Relaxed point defects in Mg2GaSbO6 (R3)

Each is one defect in a periodic cell, named by the atoms that it adds and removes. Nearby atoms may have rearranged, and its site needn't be the most stable one. Unless it was free, the lattice is the bulk crystal's, which may come from another functional.

One O vacancy (Ga8Mg16O47Sb8, charge +2), loosely relaxed in r2SCAN:
79
Lattice="-5.1128 -8.8557 0 -10.2257 0 0 -5.1128 -2.9519 -9.2989" pbc="T T T"
Mg -15.471 -8.655 -9.149
Mg -10.204 -8.858 -9.023
Mg -12.772 -4.446 -9.016
Mg -7.698 -4.428 -8.976
O -9.214 -10.397 -8.092
O -17.16 -8.973 -8.096
O -12.216 -9.044 -8.123
O -14.551 -7.226 -8.099
O -9.408 -7.239 -8.091
O -11.773 -5.99 -8.075
O -6.666 -5.955 -8.089
O -14.609 -4.563 -8.103
O -11.934 -2.794 -8.085
O -6.901 -2.74 -8.064
O -9.533 -4.554 -8.044
Ga -12.834 -7.379 -7.256
Ga -5.055 -2.995 -7.251
Ga -7.664 -7.381 -7.236
Ga -10.379 -3.162 -7.065
Sb -17.899 -10.323 -6.786
Sb -10.238 -5.997 -6.763
Sb -15.357 -5.912 -6.778
Sb -12.611 -10.332 -6.649
O -8.707 -2.849 -5.973
O -16.135 -10.523 -5.902
O -13.548 -8.818 -5.899
O -11.259 -7.406 -5.868
O -16.35 -7.317 -5.85
O -13.63 -6.105 -5.858
O -5.835 -4.307 -5.875
O -13.754 -2.904 -5.869
O -10.938 -10.486 -5.794
O -8.363 -8.762 -5.844
O -8.516 -6.093 -5.842
O -10.952 -4.431 -5.767
Mg -15.36 -8.862 -4.999
Mg -12.816 -4.461 -4.988
Mg -7.671 -4.451 -5.009
Mg -10.16 -8.832 -4.929
Mg -12.777 -7.378 -4.323
Mg -7.652 -7.377 -4.334
Mg -10.25 -2.955 -4.252
Mg -5.084 -2.946 -4.305
O -14.609 -7.502 -3.46
O -9.192 -4.481 -3.459
O -6.953 -3.058 -3.469
O -11.757 -8.9 -3.421
O -6.651 -8.908 -3.427
O -9.492 -7.49 -3.416
O -11.968 -5.735 -3.429
O -6.848 -5.738 -3.431
O -4.102 -4.484 -3.447
O -12.084 -3.047 -3.446
O -9.395 -1.316 -3.449
O -4.276 -1.285 -3.391
Ga -10.222 -5.891 -2.634
Ga -5.1 -5.906 -2.609
Ga -7.653 -1.475 -2.587
Ga -2.547 -1.463 -2.566
Sb -15.31 -8.858 -2.143
Sb -10.227 -8.841 -2.087
Sb -12.796 -4.404 -2.136
Sb -7.663 -4.42 -2.133
O -11.05 -4.509 -1.262
O -13.603 -9.028 -1.201
O -5.754 -7.269 -1.209
O -13.768 -5.82 -1.205
O -8.687 -5.828 -1.187
O -5.955 -4.603 -1.188
O -8.382 -2.849 -1.211
O -3.277 -2.83 -1.191
O -11.244 -1.359 -1.184
O -6.113 -1.408 -1.188
O -8.535 -8.962 -1.1
O -10.919 -7.253 -1.144
Mg -7.549 -7.346 -0.496
Mg -12.789 -7.381 -0.376
Mg -5.117 -2.96 -0.363
Mg -10.226 -2.883 -0.373

One O vacancy (Ga8Mg16O47Sb8, charge +1, atomic moments summing to 0.6 μB), loosely relaxed in r2SCAN:
79
Lattice="-5.1128 -8.8557 0 -10.2257 0 0 -5.1128 -2.9519 -9.2989" pbc="T T T"
Mg -15.432 -8.701 -9.107
Mg -10.208 -8.852 -9.003
Mg -12.771 -4.435 -8.996
Mg -7.684 -4.437 -8.994
O -9.201 -10.392 -8.094
O -17.155 -8.97 -8.087
O -12.127 -8.992 -8.139
O -14.532 -7.217 -8.095
O -9.399 -7.22 -8.09
O -11.764 -5.974 -8.081
O -6.656 -5.959 -8.091
O -14.614 -4.542 -8.093
O -9.511 -4.541 -8.056
O -11.923 -2.786 -8.072
O -6.867 -2.783 -8.125
Ga -12.799 -7.387 -7.249
Ga -7.663 -7.378 -7.234
Ga -5.109 -2.957 -7.248
Ga -10.293 -3.078 -7.09
Sb -12.796 -10.357 -6.766
Sb -17.893 -10.329 -6.78
Sb -10.23 -5.957 -6.766
Sb -15.343 -5.902 -6.778
O -16.146 -10.502 -5.867
O -11.079 -10.502 -5.862
O -13.518 -8.753 -5.864
O -11.24 -7.359 -5.857
O -13.62 -6.076 -5.858
O -5.837 -4.322 -5.859
O -13.785 -2.881 -5.854
O -8.382 -8.765 -5.849
O -16.348 -7.309 -5.849
O -8.511 -6.089 -5.839
O -10.962 -4.391 -5.802
O -8.706 -2.935 -5.828
Mg -10.22 -8.871 -4.988
Mg -15.34 -8.845 -5.002
Mg -7.66 -4.464 -4.983
Mg -12.812 -4.439 -4.997
Mg -12.777 -7.382 -4.343
Mg -7.669 -7.389 -4.341
Mg -10.225 -2.964 -4.277
Mg -5.115 -2.949 -4.338
O -14.606 -7.497 -3.45
O -11.763 -8.907 -3.423
O -6.65 -8.906 -3.432
O -9.506 -7.497 -3.428
O -11.967 -5.738 -3.429
O -6.854 -5.75 -3.42
O -9.199 -4.496 -3.425
O -4.103 -4.481 -3.444
O -12.07 -3.057 -3.446
O -6.946 -3.074 -3.435
O -9.393 -1.313 -3.442
O -4.291 -1.298 -3.42
Ga -10.227 -5.905 -2.613
Ga -5.101 -5.906 -2.603
Ga -7.655 -1.483 -2.585
Ga -2.552 -1.469 -2.589
Sb -15.312 -8.861 -2.141
Sb -10.226 -8.848 -2.106
Sb -12.79 -4.411 -2.137
Sb -7.664 -4.431 -2.112
O -13.603 -9.028 -1.197
O -10.921 -7.265 -1.153
O -5.761 -7.274 -1.209
O -13.767 -5.822 -1.2
O -8.681 -5.849 -1.173
O -5.942 -4.601 -1.192
O -11.054 -4.536 -1.235
O -8.381 -2.855 -1.195
O -3.276 -2.835 -1.201
O -11.237 -1.385 -1.206
O -6.11 -1.408 -1.189
O -8.519 -8.979 -1.148
Mg -12.786 -7.382 -0.364
Mg -7.549 -7.365 -0.449
Mg -5.114 -2.955 -0.356
Mg -10.222 -2.899 -0.361

One Mg vacancy (Ga8Mg15O48Sb8, charge -2), loosely relaxed in r2SCAN:
79
Lattice="-5.1128 -8.8557 0 -10.2257 0 0 -5.1128 -2.9519 -9.2989" pbc="T T T"
Mg -15.34 -8.856 -9.002
Mg -10.228 -8.731 -9.038
Mg -12.675 -4.49 -9.038
Mg -7.778 -4.491 -9.037
O -14.33 -10.376 -8.068
O -9.222 -10.366 -8.087
O -17.161 -8.972 -8.069
O -12.062 -8.978 -8.084
O -14.527 -7.222 -8.07
O -6.649 -5.956 -8.084
O -14.594 -4.545 -8.088
O -11.97 -2.78 -8.084
O -6.865 -2.803 -8.087
O -9.363 -7.292 -7.998
O -11.86 -5.958 -7.999
O -9.457 -4.465 -7.997
Ga -5.114 -2.953 -7.262
Ga -12.781 -7.388 -7.207
Ga -7.662 -7.375 -7.207
Ga -10.235 -2.949 -7.206
Sb -10.229 -5.906 -6.898
Sb -17.903 -10.337 -6.778
Sb -12.775 -10.337 -6.777
Sb -15.338 -5.896 -6.778
O -11.049 -10.493 -5.855
O -5.841 -4.323 -5.856
O -13.789 -2.897 -5.855
O -16.175 -10.493 -5.845
O -13.504 -8.761 -5.847
O -8.366 -8.786 -5.804
O -16.338 -7.314 -5.846
O -11.225 -7.297 -5.846
O -13.653 -6.074 -5.804
O -8.522 -6.073 -5.847
O -10.932 -4.342 -5.846
O -8.66 -2.852 -5.803
Mg -15.339 -8.857 -4.995
Mg -10.232 -8.831 -5.006
Mg -12.758 -4.437 -5.007
Mg -7.69 -4.446 -5.006
Mg -12.778 -7.365 -4.345
Mg -7.687 -7.384 -4.345
Mg -10.216 -2.966 -4.344
Mg -5.114 -2.953 -4.327
O -11.769 -8.892 -3.484
O -6.869 -5.747 -3.484
O -4.094 -4.49 -3.455
O -12.044 -3.077 -3.483
O -6.957 -3.069 -3.456
O -4.293 -1.3 -3.455
O -6.655 -8.92 -3.441
O -14.626 -7.491 -3.442
O -9.505 -7.498 -3.426
O -11.967 -5.734 -3.425
O -9.21 -4.484 -3.426
O -9.401 -1.303 -3.442
Ga -10.227 -5.906 -2.585
Ga -5.135 -5.893 -2.593
Ga -7.65 -1.465 -2.593
Ga -2.558 -1.5 -2.592
Sb -15.339 -8.857 -2.124
Sb -10.238 -8.877 -2.118
Sb -12.797 -4.409 -2.118
Sb -7.648 -4.428 -2.119
O -13.634 -9.004 -1.197
O -8.502 -9.003 -1.209
O -10.947 -7.273 -1.198
O -5.838 -7.304 -1.197
O -13.772 -5.85 -1.21
O -8.681 -5.845 -1.199
O -5.971 -4.701 -1.247
O -11.053 -4.596 -1.198
O -8.406 -2.861 -1.21
O -3.172 -2.819 -1.246
O -11.207 -1.404 -1.197
O -6.199 -1.337 -1.247
Mg -12.788 -7.387 -0.353
Mg -7.662 -7.382 -0.354
Mg -10.23 -2.946 -0.354

One Ga vacancy (Ga7Mg16O48Sb8, charge -3), loosely relaxed in r2SCAN:
79
Lattice="-5.1128 -8.8557 0 -10.2257 0 0 -5.1128 -2.9519 -9.2989" pbc="T T T"
Mg -15.339 -8.857 -8.957
Mg -10.214 -8.895 -8.958
Mg -12.821 -4.42 -8.959
Mg -7.642 -4.399 -8.959
O -9.113 -10.279 -8.174
O -14.571 -4.682 -8.176
O -6.991 -2.755 -8.175
O -14.348 -10.339 -8.065
O -17.118 -8.974 -8.065
O -12.042 -8.943 -8.098
O -14.55 -7.258 -8.065
O -9.39 -7.203 -8.089
O -11.768 -5.979 -8.089
O -6.688 -5.958 -8.098
O -9.52 -4.533 -8.09
O -11.948 -2.814 -8.098
Ga -12.835 -7.405 -7.237
Ga -7.622 -7.414 -7.236
Ga -10.22 -2.895 -7.237
Sb -18.008 -10.399 -6.798
Sb -12.667 -10.401 -6.799
Sb -10.226 -5.905 -6.788
Sb -15.34 -5.774 -6.798
O -16.206 -10.5 -5.869
O -13.479 -8.787 -5.869
O -16.328 -7.282 -5.868
O -8.382 -8.746 -5.842
O -11.22 -7.297 -5.834
O -13.608 -6.079 -5.842
O -8.522 -6.071 -5.833
O -10.932 -4.345 -5.834
O -8.685 -2.889 -5.842
O -11.138 -10.388 -5.675
O -5.886 -4.453 -5.674
O -13.651 -2.873 -5.674
Mg -15.337 -8.857 -5.097
Mg -10.216 -8.833 -5.003
Mg -12.766 -4.449 -5.003
Mg -7.693 -4.433 -5.003
Mg -5.112 -2.952 -4.588
Mg -12.795 -7.394 -4.382
Mg -7.651 -7.386 -4.381
Mg -10.23 -2.934 -4.381
O -6.654 -8.913 -3.451
O -14.618 -7.495 -3.452
O -9.406 -1.306 -3.451
O -11.786 -8.87 -3.394
O -9.498 -7.488 -3.434
O -6.878 -5.773 -3.394
O -11.959 -5.744 -3.434
O -9.22 -4.483 -3.432
O -4.091 -4.477 -3.431
O -12.014 -3.072 -3.394
O -6.945 -3.076 -3.431
O -4.303 -1.307 -3.431
Ga -10.225 -5.905 -2.576
Ga -5.11 -5.898 -2.603
Ga -7.666 -1.481 -2.603
Ga -2.563 -1.477 -2.603
Sb -15.339 -8.856 -2.131
Sb -10.232 -8.864 -2.127
Sb -12.784 -4.421 -2.127
Sb -7.661 -4.431 -2.126
O -13.605 -9.021 -1.23
O -8.512 -9.014 -1.219
O -10.941 -7.281 -1.196
O -5.836 -7.272 -1.23
O -13.774 -5.834 -1.219
O -8.674 -5.837 -1.195
O -11.059 -4.596 -1.195
O -5.939 -4.59 -1.196
O -8.388 -2.864 -1.219
O -3.28 -2.849 -1.196
O -11.234 -1.42 -1.231
O -6.118 -1.419 -1.196
Mg -12.791 -7.37 -0.314
Mg -7.673 -7.395 -0.314
Mg -10.211 -2.95 -0.314
Mg -5.112 -2.953 -0.343

One Ga vacancy (Ga7Mg16O48Sb8, charge -2, atomic moments summing to 0.9 μB), loosely relaxed in r2SCAN:
79
Lattice="-5.1128 -8.8557 0 -10.2257 0 0 -5.1128 -2.9519 -9.2989" pbc="T T T"
Mg -15.335 -8.859 -8.981
Mg -10.235 -8.863 -8.987
Mg -12.791 -4.423 -8.981
Mg -7.653 -4.418 -8.979
O -9.098 -10.252 -8.17
O -14.558 -4.69 -8.173
O -6.993 -2.752 -8.176
O -14.337 -10.356 -8.07
O -17.149 -8.99 -8.067
O -12.05 -8.944 -8.096
O -14.554 -7.229 -8.066
O -9.394 -7.208 -8.088
O -11.768 -5.976 -8.089
O -6.683 -5.959 -8.092
O -9.515 -4.538 -8.09
O -11.953 -2.807 -8.087
Ga -12.824 -7.391 -7.23
Ga -7.641 -7.404 -7.226
Ga -10.213 -2.916 -7.232
Sb -17.967 -10.409 -6.757
Sb -12.68 -10.375 -6.781
Sb -10.228 -5.905 -6.785
Sb -15.36 -5.795 -6.772
O -16.183 -10.497 -5.862
O -13.491 -8.774 -5.871
O -16.336 -7.302 -5.868
O -8.383 -8.76 -5.848
O -11.228 -7.295 -5.836
O -13.618 -6.074 -5.846
O -8.523 -6.079 -5.835
O -10.929 -4.34 -5.837
O -8.676 -2.886 -5.848
O -11.124 -10.39 -5.698
O -5.891 -4.439 -5.692
O -13.665 -2.886 -5.693
Mg -15.335 -8.854 -5.064
Mg -10.218 -8.831 -5
Mg -12.764 -4.452 -4.998
Mg -7.697 -4.435 -5
Mg -5.116 -2.952 -4.571
Mg -12.795 -7.39 -4.37
Mg -7.654 -7.387 -4.368
Mg -10.225 -2.937 -4.368
O -11.784 -8.872 -3.396
O -6.653 -8.915 -3.447
O -14.619 -7.495 -3.447
O -9.499 -7.49 -3.437
O -6.876 -5.77 -3.396
O -11.962 -5.743 -3.435
O -9.218 -4.483 -3.435
O -4.092 -4.478 -3.432
O -12.017 -3.073 -3.396
O -6.946 -3.074 -3.433
O -9.404 -1.305 -3.447
O -4.302 -1.308 -3.435
Ga -10.225 -5.905 -2.587
Ga -5.111 -5.898 -2.607
Ga -7.664 -1.48 -2.604
Ga -2.563 -1.48 -2.605
Sb -15.339 -8.857 -2.13
Sb -10.227 -8.865 -2.13
Sb -12.786 -4.422 -2.127
Sb -7.662 -4.428 -2.128
O -13.61 -9.022 -1.216
O -8.508 -9.016 -1.216
O -10.933 -7.282 -1.196
O -5.831 -7.274 -1.218
O -13.776 -5.839 -1.214
O -8.677 -5.832 -1.194
O -11.064 -4.603 -1.192
O -5.94 -4.589 -1.196
O -8.39 -2.862 -1.214
O -3.278 -2.85 -1.194
O -11.233 -1.416 -1.22
O -6.117 -1.414 -1.194
Mg -5.111 -2.951 -0.351
Mg -12.774 -7.383 -0.345
Mg -7.673 -7.383 -0.338
Mg -10.225 -2.955 -0.339

One Sb vacancy (Ga8Mg16O48Sb7, charge -5), loosely relaxed in r2SCAN:
79
Lattice="-5.1128 -8.8557 0 -10.2257 0 0 -5.1128 -2.9519 -9.2989" pbc="T T T"
Mg -10.228 -5.905 -9.252
Mg -10.249 -8.899 -8.994
Mg -12.81 -4.392 -8.994
Mg -7.627 -4.426 -8.994
Mg -15.342 -8.857 -8.902
O -9.358 -7.382 -8.344
O -11.943 -5.924 -8.343
O -9.386 -4.414 -8.343
O -14.347 -10.411 -8.074
O -9.207 -10.416 -8.092
O -12.087 -8.986 -8.103
O -17.185 -8.942 -8.076
O -14.492 -7.219 -8.075
O -6.632 -5.974 -8.102
O -14.645 -4.538 -8.093
O -11.966 -2.757 -8.102
O -6.833 -2.765 -8.093
Ga -12.484 -7.204 -7.225
Ga -7.979 -7.205 -7.227
Ga -10.223 -3.303 -7.228
Ga -5.115 -2.954 -7.217
Sb -17.844 -10.303 -6.771
Sb -12.835 -10.304 -6.77
Sb -15.343 -5.967 -6.77
O -11.074 -10.5 -5.852
O -5.823 -4.34 -5.852
O -13.782 -2.875 -5.852
O -16.207 -10.382 -5.772
O -13.586 -8.845 -5.771
O -8.41 -8.801 -5.821
O -11.386 -7.443 -5.789
O -16.226 -7.344 -5.769
O -8.318 -6.14 -5.788
O -13.645 -6.03 -5.82
O -10.978 -4.131 -5.789
O -8.627 -2.882 -5.818
Mg -10.253 -8.762 -5.089
Mg -12.688 -4.454 -5.089
Mg -7.74 -4.499 -5.088
Mg -15.34 -8.858 -4.96
Mg -12.777 -7.406 -4.428
Mg -7.653 -7.363 -4.428
Mg -5.114 -2.954 -4.382
Mg -10.253 -2.946 -4.428
O -11.798 -8.914 -3.399
O -6.654 -8.898 -3.404
O -14.607 -7.505 -3.403
O -9.512 -7.507 -3.427
O -6.838 -5.762 -3.401
O -11.973 -5.727 -3.426
O -9.201 -4.483 -3.427
O -4.104 -4.468 -3.444
O -6.932 -3.074 -3.445
O -12.05 -3.042 -3.402
O -9.422 -1.313 -3.404
O -4.309 -1.321 -3.445
Ga -10.228 -5.905 -2.62
Ga -5.107 -5.891 -2.589
Ga -7.664 -1.493 -2.589
Ga -2.575 -1.475 -2.589
Sb -15.342 -8.859 -2.104
Sb -10.229 -8.873 -2.126
Sb -12.796 -4.419 -2.126
Sb -7.657 -4.425 -2.126
O -8.455 -8.967 -1.288
O -13.766 -5.91 -1.288
O -8.462 -2.839 -1.288
O -13.627 -9 -1.172
O -10.937 -7.282 -1.196
O -5.848 -7.301 -1.172
O -8.68 -5.831 -1.195
O -11.066 -4.602 -1.195
O -5.94 -4.611 -1.223
O -3.267 -2.838 -1.224
O -11.208 -1.416 -1.172
O -6.137 -1.411 -1.224
Mg -12.762 -7.353 -0.31
Mg -7.708 -7.377 -0.309
Mg -10.214 -2.989 -0.309

One Sb vacancy (Ga8Mg16O48Sb7, charge -4, atomic moments summing to 0.8 μB), loosely relaxed in r2SCAN:
79
Lattice="-5.1128 -8.8557 0 -10.2257 0 0 -5.1128 -2.9519 -9.2989" pbc="T T T"
Mg -10.23 -5.904 -9.272
Mg -10.249 -8.897 -8.997
Mg -12.809 -4.394 -8.997
Mg -7.63 -4.427 -8.994
Mg -15.343 -8.858 -8.916
O -9.372 -7.375 -8.31
O -11.933 -5.918 -8.315
O -9.388 -4.425 -8.314
O -14.349 -10.408 -8.068
O -9.205 -10.414 -8.091
O -12.087 -8.982 -8.096
O -17.184 -8.939 -8.068
O -14.494 -7.223 -8.07
O -6.636 -5.978 -8.096
O -14.646 -4.539 -8.092
O -11.964 -2.758 -8.099
O -6.835 -2.764 -8.092
Ga -12.545 -7.218 -7.257
Ga -7.939 -7.247 -7.247
Ga -10.213 -3.253 -7.248
Ga -5.115 -2.954 -7.222
Sb -17.851 -10.311 -6.772
Sb -12.827 -10.309 -6.773
Sb -15.342 -5.957 -6.773
O -11.073 -10.498 -5.851
O -5.826 -4.339 -5.852
O -13.784 -2.876 -5.851
O -16.193 -10.416 -5.787
O -13.552 -8.812 -5.785
O -8.4 -8.796 -5.822
O -11.386 -7.454 -5.803
O -16.251 -7.334 -5.777
O -8.311 -6.141 -5.797
O -13.638 -6.041 -5.826
O -10.989 -4.13 -5.798
O -8.637 -2.881 -5.822
Mg -10.236 -8.793 -5.065
Mg -7.726 -4.481 -5.072
Mg -12.718 -4.449 -5.07
Mg -15.336 -8.858 -4.973
Mg -12.786 -7.388 -4.393
Mg -7.657 -7.375 -4.401
Mg -5.116 -2.955 -4.373
Mg -10.238 -2.948 -4.401
O -6.939 -3.073 -3.45
O -11.792 -8.91 -3.409
O -6.651 -8.905 -3.414
O -14.613 -7.503 -3.41
O -9.514 -7.504 -3.432
O -6.842 -5.757 -3.408
O -11.968 -5.725 -3.432
O -9.202 -4.488 -3.432
O -4.102 -4.474 -3.449
O -12.052 -3.048 -3.409
O -9.417 -1.308 -3.415
O -4.306 -1.316 -3.448
Ga -10.227 -5.905 -2.61
Ga -5.109 -5.892 -2.588
Ga -7.663 -1.49 -2.59
Ga -2.572 -1.477 -2.589
Sb -15.341 -8.859 -2.107
Sb -10.23 -8.873 -2.122
Sb -12.797 -4.42 -2.123
Sb -7.657 -4.423 -2.124
O -8.459 -8.972 -1.28
O -13.768 -5.903 -1.278
O -8.457 -2.839 -1.281
O -13.624 -9.002 -1.177
O -10.938 -7.281 -1.195
O -5.848 -7.298 -1.176
O -8.68 -5.831 -1.195
O -11.066 -4.603 -1.195
O -5.939 -4.604 -1.221
O -3.273 -2.841 -1.221
O -11.212 -1.416 -1.176
O -6.133 -1.415 -1.223
Mg -12.765 -7.357 -0.317
Mg -7.704 -7.376 -0.317
Mg -10.217 -2.984 -0.317

One interstitial O atom (Ga8Mg16O49Sb8, charge -2), loosely relaxed in r2SCAN:
81
Lattice="-5.1128 -8.8557 0 -10.2257 0 0 -5.1128 -2.9519 -9.2989" pbc="T T T"
Mg -15.332 -8.882 -9.036
Mg -10.271 -8.861 -8.996
Mg -12.805 -4.367 -9.046
Mg -7.671 -4.448 -8.996
O -14.506 -7.233 -8.157
O -14.322 -10.393 -8.071
O -9.225 -10.391 -8.102
O -17.187 -8.958 -8.126
O -9.41 -7.19 -8.124
O -6.628 -5.976 -8.1
O -14.622 -4.544 -8.094
O -9.472 -4.535 -8.09
O -11.95 -2.753 -8.126
O -11.996 -9.164 -7.95
O -6.863 -2.862 -8.029
O -11.805 -5.676 -7.915
Ga -12.648 -7.38 -7.688
Ga -7.668 -7.372 -7.263
Ga -10.225 -2.956 -7.255
Ga -5.121 -2.976 -7.176
Sb -17.897 -10.331 -6.809
Sb -15.29 -5.94 -6.788
Sb -10.213 -5.881 -6.781
Sb -12.79 -10.389 -6.685
O -16.183 -10.488 -5.874
O -8.392 -8.763 -5.876
O -11.188 -7.355 -5.939
O -16.334 -7.347 -5.884
O -13.586 -6.124 -5.909
O -8.485 -6.079 -5.863
O -13.749 -2.896 -5.899
O -8.713 -2.947 -5.85
O -11.042 -10.583 -5.784
O -13.52 -8.842 -5.785
O -5.813 -4.399 -5.811
O -10.872 -4.309 -5.801
Mg -12.732 -4.456 -5.144
Mg -15.341 -8.874 -5.01
Mg -10.23 -8.905 -5.023
Mg -7.687 -4.452 -4.946
Mg -12.763 -7.388 -4.486
Mg -7.681 -7.383 -4.363
Mg -10.167 -2.973 -4.315
Mg -5.186 -3.074 -4.109
O -14.065 -4.596 -3.696
O -7.171 -2.971 -3.597
O -11.771 -8.897 -3.458
O -14.62 -7.475 -3.481
O -9.495 -7.542 -3.468
O -11.857 -5.79 -3.459
O -6.689 -8.883 -3.434
O -6.876 -5.77 -3.45
O -9.173 -4.494 -3.395
O -11.984 -3.029 -3.44
O -9.48 -1.258 -3.442
O -4.297 -1.344 -3.423
Ga -5.055 -5.822 -2.767
Ga -10.144 -5.913 -2.603
Ga -2.549 -1.482 -2.583
Ga -7.731 -1.448 -2.646
Sb -12.727 -4.443 -2.216
O -5.551 -4.053 -2.174
Sb -10.235 -8.866 -2.138
Sb -15.367 -8.789 -2.138
Sb -7.548 -4.383 -2.028
O -13.809 -5.799 -1.259
O -8.443 -2.76 -1.259
O -8.514 -9.022 -1.193
O -13.636 -8.95 -1.225
O -10.949 -7.298 -1.204
O -5.851 -7.201 -1.218
O -8.695 -5.887 -1.244
O -11.061 -4.597 -1.201
O -3.211 -2.871 -1.231
O -6.147 -1.395 -1.215
O -11.229 -1.349 -1.187
Mg -5.169 -3.057 -0.475
Mg -12.796 -7.329 -0.393
Mg -10.237 -2.939 -0.39
Mg -7.673 -7.377 -0.306
O -6.691 -4.536 -0.23

One interstitial O atom (Ga8Mg16O49Sb8, charge -1, atomic moments summing to 0.9 μB), loosely relaxed in r2SCAN:
81
Lattice="-5.1128 -8.8557 0 -10.2257 0 0 -5.1128 -2.9519 -9.2989" pbc="T T T"
Mg -15.337 -8.865 -9.038
Mg -10.238 -8.883 -8.981
Mg -12.788 -4.416 -9.028
Mg -7.665 -4.424 -9.011
O -14.32 -10.384 -8.086
O -9.214 -10.396 -8.106
O -17.181 -8.967 -8.117
O -14.503 -7.226 -8.12
O -9.411 -7.207 -8.112
O -6.646 -5.966 -8.104
O -14.616 -4.543 -8.099
O -9.493 -4.546 -8.108
O -11.959 -2.778 -8.109
O -6.85 -2.808 -8.072
O -12.029 -9.048 -7.964
O -11.798 -5.857 -7.991
Ga -12.754 -7.391 -7.283
Ga -7.67 -7.378 -7.262
Ga -10.225 -2.955 -7.266
Ga -5.114 -2.961 -7.223
Sb -17.894 -10.333 -6.801
Sb -15.324 -5.921 -6.801
Sb -10.22 -5.898 -6.787
Sb -12.786 -10.367 -6.734
O -16.174 -10.489 -5.874
O -8.392 -8.762 -5.871
O -16.34 -7.327 -5.875
O -11.202 -7.323 -5.857
O -13.603 -6.106 -5.883
O -8.493 -6.076 -5.868
O -13.771 -2.888 -5.88
O -8.701 -2.918 -5.869
O -11.05 -10.545 -5.818
O -13.506 -8.778 -5.826
O -5.824 -4.365 -5.847
O -10.906 -4.317 -5.844
Mg -12.742 -4.44 -5.085
Mg -15.342 -8.86 -5.014
Mg -10.225 -8.885 -5.007
Mg -7.684 -4.44 -4.991
Mg -12.761 -7.38 -4.373
Mg -7.68 -7.383 -4.36
Mg -10.191 -2.958 -4.344
Mg -5.143 -3.006 -4.274
O -14.145 -4.555 -3.647
O -7.098 -3.011 -3.583
O -14.608 -7.488 -3.477
O -9.503 -7.53 -3.464
O -11.899 -5.758 -3.457
O -6.857 -5.756 -3.452
O -12.011 -3.04 -3.452
O -9.441 -1.274 -3.459
O -11.768 -8.912 -3.45
O -6.669 -8.892 -3.446
O -9.194 -4.494 -3.449
O -4.295 -1.333 -3.43
Ga -5.056 -5.862 -2.717
Ga -10.18 -5.909 -2.614
Ga -7.698 -1.471 -2.631
Ga -2.547 -1.475 -2.595
Sb -12.752 -4.425 -2.185
Sb -10.23 -8.864 -2.13
Sb -15.347 -8.822 -2.141
Sb -7.612 -4.406 -2.11
O -5.534 -4.087 -2.025
O -8.731 -5.869 -1.269
O -8.412 -2.803 -1.256
O -13.624 -8.988 -1.224
O -8.501 -9.007 -1.204
O -10.96 -7.297 -1.21
O -5.826 -7.231 -1.233
O -13.797 -5.814 -1.248
O -11.066 -4.588 -1.209
O -3.215 -2.847 -1.22
O -11.22 -1.375 -1.203
O -6.131 -1.4 -1.202
Mg -12.791 -7.359 -0.385
Mg -7.664 -7.33 -0.356
O -6.584 -4.734 -0.444
Mg -5.121 -2.995 -0.408
Mg -10.225 -2.948 -0.39

One interstitial Mg atom (Ga8Mg17O48Sb8, charge +2), loosely relaxed in r2SCAN:
81
Lattice="-5.1128 -8.8557 0 -10.2257 0 0 -5.1128 -2.9519 -9.2989" pbc="T T T"
Mg -7.691 -7.378 -9.197
Mg -15.308 -8.902 -8.973
Mg -10.316 -8.872 -8.972
Mg -12.803 -4.426 -9.005
Mg -7.674 -4.358 -8.974
O -14.33 -10.414 -8.103
O -9.207 -10.352 -8.115
O -12.114 -8.966 -8.103
O -14.582 -7.205 -8.114
O -11.768 -5.979 -8.12
O -14.67 -4.55 -8.123
O -9.51 -4.577 -8.116
O -11.974 -2.75 -8.123
O -6.851 -2.755 -8.103
O -17.197 -8.85 -8.04
O -9.326 -7.265 -8.039
O -6.777 -6.019 -8.035
Ga -12.818 -7.385 -7.266
Ga -10.233 -2.957 -7.265
Ga -5.13 -2.935 -7.267
Sb -17.907 -10.331 -6.797
Sb -12.803 -10.331 -6.774
Ga -7.688 -7.375 -6.798
Sb -15.36 -5.895 -6.793
Sb -10.253 -5.905 -6.795
O -16.186 -10.474 -5.889
O -11.073 -10.487 -5.864
O -13.531 -8.753 -5.863
O -11.236 -7.327 -5.89
O -13.627 -6.083 -5.907
O -10.956 -4.309 -5.907
O -5.872 -4.33 -5.891
O -13.824 -2.884 -5.909
O -8.689 -2.894 -5.862
O -8.383 -8.811 -5.739
O -16.325 -7.259 -5.735
O -8.588 -6.06 -5.737
Mg -12.803 -4.427 -5.217
Mg -15.347 -8.867 -4.985
Mg -10.263 -8.857 -4.987
Mg -7.684 -4.409 -4.987
Mg -12.805 -7.4 -4.385
Mg -10.224 -2.939 -4.386
Mg -5.152 -2.935 -4.387
Mg -7.687 -7.377 -4.141
O -11.921 -5.74 -3.558
O -4.154 -4.528 -3.558
O -12.102 -3.005 -3.558
O -11.785 -8.904 -3.442
O -6.657 -8.903 -3.413
O -14.605 -7.48 -3.399
O -9.526 -7.51 -3.415
O -6.883 -5.719 -3.413
O -9.255 -4.459 -3.4
O -6.964 -3.068 -3.443
O -9.43 -1.305 -3.441
O -4.321 -1.337 -3.4
Ga -10.222 -5.916 -2.594
Ga -5.154 -5.91 -2.59
Ga -7.687 -1.474 -2.615
Ga -2.576 -1.448 -2.59
Sb -12.801 -4.425 -2.42
Sb -15.35 -8.861 -2.117
Sb -10.258 -8.857 -2.117
Sb -7.686 -4.414 -2.117
O -13.645 -9.048 -1.194
O -8.526 -9.039 -1.194
O -5.831 -7.268 -1.194
O -10.969 -7.249 -1.207
O -8.71 -5.823 -1.194
O -13.703 -5.745 -1.199
O -5.94 -4.597 -1.203
O -11.208 -4.543 -1.197
O -3.269 -2.981 -1.198
O -8.376 -2.843 -1.195
O -11.271 -1.425 -1.204
O -6.157 -1.384 -1.194
Mg -12.813 -7.437 -0.408
Mg -7.688 -7.379 -0.356
Mg -10.188 -2.932 -0.412
Mg -5.175 -2.908 -0.407
